Relaxed surfaces of HfTaAl6 (P4/mmm)

Miller indices refer to the conventional cell with roughly a = 3.9 Å, c = 8.7 Å. A slab's termination, or an adsorbate's site, needn't be the most stable one. Unless it was free, the lattice is the bulk crystal's, which may come from another functional.

A (112) slab (30 Al, 5 Hf and 5 Ta atoms), relaxed in r2SCAN:
40
Lattice="5.4757 0 0 0 10.2817 0 0 0 24.3172" pbc="T T F"
Al 2.738 2.255 7.36
Al 2.738 7.71 7.427
Al 1.308 4.693 7.509
Al 4.168 4.693 7.509
Hf 0 7.356 7.55
Al 1.315 10.058 7.55
Al 4.161 10.058 7.55
Ta 0 2.193 7.666
Hf 2.738 5.93 9.725
Ta 2.738 0.76 9.847
Al 1.368 3.268 9.83
Al 4.108 3.268 9.83
Al 0 5.85 9.822
Al 0 0.759 9.893
Al 1.351 8.525 9.856
Al 4.124 8.525 9.856
Al 1.37 1.846 12.164
Al 4.105 1.846 12.164
Hf 0 4.449 12.159
Al 2.738 4.449 12.159
Al 1.37 7.053 12.154
Al 4.105 7.053 12.154
Ta 0 9.59 12.159
Al 2.738 9.59 12.159
Al 0 8.14 14.424
Al 1.351 0.374 14.461
Al 4.124 0.374 14.461
Al 0 3.049 14.495
Al 1.368 5.631 14.488
Al 4.108 5.631 14.488
Ta 2.738 8.139 14.471
Hf 2.738 2.969 14.592
Ta 0 6.706 16.652
Hf 0 1.543 16.767
Al 1.308 4.206 16.809
Al 4.168 4.206 16.809
Al 1.315 9.123 16.767
Al 4.161 9.123 16.767
Al 2.738 1.189 16.89
Al 2.738 6.644 16.957

A (101) slab (36 Al, 6 Hf and 6 Ta atoms), relaxed in r2SCAN:
48
Lattice="7.7438 0 0 0 9.5249 0 0 0 25.6126" pbc="T T F"
Al 1.944 0.157 7.655
Al 7.714 4.151 7.689
Al 4.013 1.408 8.428
Al 7.594 1.395 8.401
Al 1.927 5.832 8.4
Al 5.812 5.882 8.39
Hf 0.086 7.976 9.114
Hf 3.797 7.977 9.127
Ta 1.926 3.127 9.34
Ta 5.825 3.195 9.402
Al 5.807 0.427 10.142
Al 3.867 5.091 10.064
Al 1.937 0.471 10.249
Al 0.002 5.149 10.199
Al 5.818 7.188 10.939
Al 1.932 7.121 10.997
Al 0 2.388 11.074
Al 3.873 2.415 11.064
Al 1.944 4.357 11.921
Al 5.805 4.36 11.937
Al 3.885 9.164 11.898
Al 7.734 9.167 11.905
Ta 1.937 1.62 12.81
Ta 5.809 1.609 12.802
Hf 0.003 6.383 12.831
Hf 3.875 6.371 12.782
Al 0.013 3.59 13.714
Al 3.862 3.587 13.708
Al 1.933 8.394 13.676
Al 5.815 8.397 13.692
Al 0.001 0.814 14.549
Al 3.871 0.841 14.539
Al 5.803 5.633 14.616
Al 1.946 5.566 14.674
Al 5.809 2.758 15.363
Al 3.874 7.605 15.413
Al 1.935 2.802 15.471
Al 7.738 7.663 15.548
Ta 1.953 0.034 16.211
Ta 5.798 0.102 16.272
Hf 3.958 4.778 16.499
Hf 7.669 4.777 16.485
Al 0.141 1.822 17.184
Al 3.723 1.835 17.211
Al 1.94 6.872 17.223
Al 5.799 6.922 17.212
Al 3.843 8.603 17.923
Al 5.816 3.072 17.958

A (001) slab (12 Al, 2 Hf and 2 Ta atoms), relaxed in r2SCAN with the first 8 atoms held:
16
Lattice="3.8719 0 0 0 3.8719 0 0 0 30.184" pbc="T T F"
Al 1.936 0 11.761
Al 0 1.936 11.761
Hf 0 0 13.982
Al 1.936 1.936 13.982
Al 1.936 0 16.202
Al 0 1.936 16.202
Al 0 0 18.333
Ta 1.936 1.936 18.333
Al 1.936 0 7.552
Al 0 1.936 7.552
Ta 1.936 1.936 9.58
Al 0 0 9.672
Al 1.936 0 20.48
Al 0 1.936 20.48
Hf 0 0 22.699
Al 1.936 1.936 22.706

A (111) slab (48 Al, 8 Hf and 8 Ta atoms), relaxed in r2SCAN:
64
Lattice="5.4757 0 0 0 18.2458 0 0 0 25.4465" pbc="T T F"
Al 2.738 17.802 7.264
Hf 0 18.174 7.551
Al 1.382 6.381 8.242
Al 4.094 6.381 8.242
Al 1.295 15.658 8.238
Al 4.18 15.658 8.238
Al 0 3.966 8.638
Al 2.738 13.282 8.683
Ta 2.738 4.079 8.945
Ta 0 13.298 8.997
Al 1.364 1.682 9.412
Al 4.112 1.682 9.412
Al 1.339 10.916 9.437
Al 4.136 10.916 9.437
Al 2.738 8.492 9.598
Hf 0 8.261 9.953
Hf 2.738 17.366 10.148
Al 0 17.377 10.191
Al 1.367 5.695 10.776
Al 4.109 5.695 10.776
Al 1.369 14.882 10.847
Al 4.106 14.882 10.847
Ta 0 3.298 11.448
Al 2.738 3.26 11.438
Ta 2.738 12.466 11.415
Al 0 12.422 11.489
Al 1.374 10.008 11.992
Al 4.101 10.008 11.992
Al 1.366 0.872 12.068
Al 4.109 0.872 12.068
Al 0 7.495 12.636
Hf 2.738 7.51 12.566
Al 2.738 16.587 12.81
Hf 0 16.573 12.88
Al 1.372 4.964 13.378
Al 4.104 4.964 13.378
Al 1.364 14.074 13.454
Al 4.112 14.074 13.454
Ta 2.738 2.538 13.999
Al 0 2.577 14.008
Ta 0 11.616 14.031
Al 2.738 11.66 13.958
Al 1.368 9.2 14.599
Al 4.107 9.2 14.599
Al 1.371 0.142 14.671
Al 4.105 0.142 14.671
Hf 0 6.716 15.298
Al 2.738 6.705 15.256
Hf 2.738 15.821 15.494
Al 0 15.591 15.848
Al 1.374 4.154 16.035
Al 4.101 4.154 16.035
Al 1.399 13.166 16.009
Al 4.077 13.166 16.009
Ta 2.738 10.784 16.449
Ta 0 1.758 16.502
Al 2.738 1.871 16.808
Al 0 10.8 16.763
Al 1.442 8.425 17.209
Al 4.033 8.425 17.209
Al 1.356 17.701 17.204
Al 4.12 17.701 17.204
Hf 2.738 5.908 17.896
Al 0 6.28 18.183
